Relaxed structures from a DFT study of Ti(CH3)2Cl2 adsorbed on Al-terminated Al3Ti(110)

They can include metastable forms and reference structures, such as a clean host or a free molecule. Learned potentials proposed many of the starting structures, and made any amorphous part.

A slab (Al66C2Cl2H6Ti19), relaxed in rev-vdW-DF2 with the first 48 atoms held:
95
Lattice="10.842 0 0 -2.7105 12.9145 0 0 0 25" pbc="T T F"
Al 1.355 2.152 6
Al 4.066 2.152 6
Al 6.776 2.152 6
Al 9.487 2.152 6
Al -1.355 6.457 6
Al 1.355 6.457 6
Al 4.066 6.457 6
Al 6.776 6.457 6
Al -1.355 10.762 6
Al 1.355 10.762 6
Al 4.066 10.762 6
Al 6.776 10.762 6
Al 0 0 7.355
Ti 2.711 0 7.355
Al 5.421 0 7.355
Ti 8.132 0 7.355
Ti 0 4.305 7.355
Al 2.71 4.305 7.355
Ti 5.421 4.305 7.355
Al 8.132 4.305 7.355
Al 0 8.61 7.355
Ti 2.711 8.61 7.355
Al 5.421 8.61 7.355
Ti 8.131 8.61 7.355
Al 1.355 2.152 8.71
Al 4.066 2.152 8.71
Al 6.776 2.152 8.71
Al 9.487 2.152 8.71
Al -1.355 6.457 8.71
Al 1.355 6.457 8.71
Al 4.066 6.457 8.71
Al 6.776 6.457 8.71
Al -1.355 10.762 8.71
Al 1.355 10.762 8.71
Al 4.066 10.762 8.71
Al 6.776 10.762 8.71
Ti 0 0 10.066
Al 2.711 0 10.066
Ti 5.421 0 10.066
Al 8.132 0 10.066
Al 0 4.305 10.066
Ti 2.71 4.305 10.066
Al 5.421 4.305 10.066
Ti 8.132 4.305 10.066
Ti 0 8.61 10.066
Al 2.711 8.61 10.066
Ti 5.421 8.61 10.066
Al 8.131 8.61 10.066
Al 1.351 2.148 11.405
Al 4.07 2.148 11.404
Al 6.78 2.155 11.373
Al 9.484 2.156 11.371
Al -1.353 6.467 11.412
Al 1.355 6.46 11.415
Al 4.062 6.45 11.412
Al 6.777 6.457 11.411
Al -1.36 10.765 11.417
Al 1.36 10.765 11.416
Al 4.07 10.757 11.363
Al 6.772 10.758 11.365
Ti -0.004 4.288 12.787
Ti 5.424 4.279 12.789
Ti 2.714 8.631 12.781
Ti 8.127 8.636 12.784
Ti 0 12.909 12.809
Ti 5.421 12.912 12.763
Al 5.434 0.003 12.903
Al 10.83 0.001 12.904
Al 5.419 8.566 12.937
Al 2.709 4.261 13.037
Al 8.132 4.339 12.954
Al -0.001 8.673 13.017
Al 6.807 2.16 14.006
Al 9.455 2.164 14.004
Al 4.099 10.741 13.979
Al 6.74 10.743 13.982
Al 1.318 2.129 14.138
Al 4.098 2.128 14.138
Al -1.351 6.469 14.066
Al 1.355 6.464 14.065
Al 4.058 6.453 14.069
Al 6.776 6.458 14.071
Al -1.398 10.797 14.18
Al 1.395 10.797 14.178
Ti -0.002 12.756 15.518
C -1.532 11.142 16.29
C 1.527 11.141 16.287
Cl 1.062 1.433 16.398
Cl 4.355 1.431 16.396
H 2.587 11.412 16.412
H 8.252 11.417 16.416
H -1.421 10.068 16.524
H 1.411 10.069 16.524
H -1.013 11.655 17.13
H 1.013 11.659 17.128

A slab (Al66C2Cl2H6Ti19), relaxed in rev-vdW-DF2 with the first 48 atoms held:
95
Lattice="10.842 0 0 -2.7105 12.9145 0 0 0 25" pbc="T T F"
Al 1.355 2.152 6
Al 4.066 2.152 6
Al 6.776 2.152 6
Al 9.487 2.152 6
Al -1.355 6.457 6
Al 1.355 6.457 6
Al 4.066 6.457 6
Al 6.776 6.457 6
Al -1.355 10.762 6
Al 1.355 10.762 6
Al 4.066 10.762 6
Al 6.776 10.762 6
Al 0 0 7.355
Ti 2.711 0 7.355
Al 5.421 0 7.355
Ti 8.132 0 7.355
Ti 0 4.305 7.355
Al 2.71 4.305 7.355
Ti 5.421 4.305 7.355
Al 8.132 4.305 7.355
Al 0 8.61 7.355
Ti 2.711 8.61 7.355
Al 5.421 8.61 7.355
Ti 8.131 8.61 7.355
Al 1.355 2.152 8.71
Al 4.066 2.152 8.71
Al 6.776 2.152 8.71
Al 9.487 2.152 8.71
Al -1.355 6.457 8.71
Al 1.355 6.457 8.71
Al 4.066 6.457 8.71
Al 6.776 6.457 8.71
Al -1.355 10.762 8.71
Al 1.355 10.762 8.71
Al 4.066 10.762 8.71
Al 6.776 10.762 8.71
Ti 0 0 10.066
Al 2.711 0 10.066
Ti 5.421 0 10.066
Al 8.132 0 10.066
Al 0 4.305 10.066
Ti 2.71 4.305 10.066
Al 5.421 4.305 10.066
Ti 8.132 4.305 10.066
Ti 0 8.61 10.066
Al 2.711 8.61 10.066
Ti 5.421 8.61 10.066
Al 8.131 8.61 10.066
Al 1.349 2.148 11.373
Al 9.489 2.147 11.364
Al 4.058 2.154 11.395
Al 6.777 2.157 11.425
Al -1.354 6.462 11.366
Al 1.349 6.462 11.371
Al 4.058 6.456 11.394
Al 6.776 6.453 11.426
Al -1.355 10.76 11.41
Al 1.36 10.772 11.411
Al 4.069 10.762 11.414
Al 6.775 10.755 11.413
Ti 2.704 0.022 12.78
Ti 8.133 0.023 12.79
Ti -0.003 4.305 12.762
Ti 5.406 4.305 12.808
Ti 2.704 8.595 12.777
Ti 8.133 8.579 12.793
Al 2.691 4.304 12.922
Al 8.143 4.306 12.881
Al -0.001 8.646 12.946
Al 8.128 12.877 12.945
Al 5.425 0.058 13.03
Al 5.424 8.554 13.028
Al 1.316 2.141 14.004
Al 9.514 2.135 13.983
Al -1.326 6.472 13.986
Al 1.318 6.471 14.002
Al 4.014 2.149 14.124
Al 4.014 6.463 14.121
Al -1.358 10.762 14.07
Al 1.358 10.769 14.065
Al 4.062 10.764 14.065
Al 6.767 10.754 14.068
Al 6.804 2.23 14.195
Al 6.804 6.38 14.196
Ti 5.477 4.306 15.512
C 7.033 2.746 16.279
C 7.032 5.864 16.281
Cl 3.9 2.636 16.422
H 8.069 3.106 16.378
H 8.067 5.501 16.381
Cl 3.899 5.976 16.42
H 7.02 1.668 16.524
H 7.022 6.941 16.524
H 6.458 3.18 17.129
H 6.455 5.432 17.13
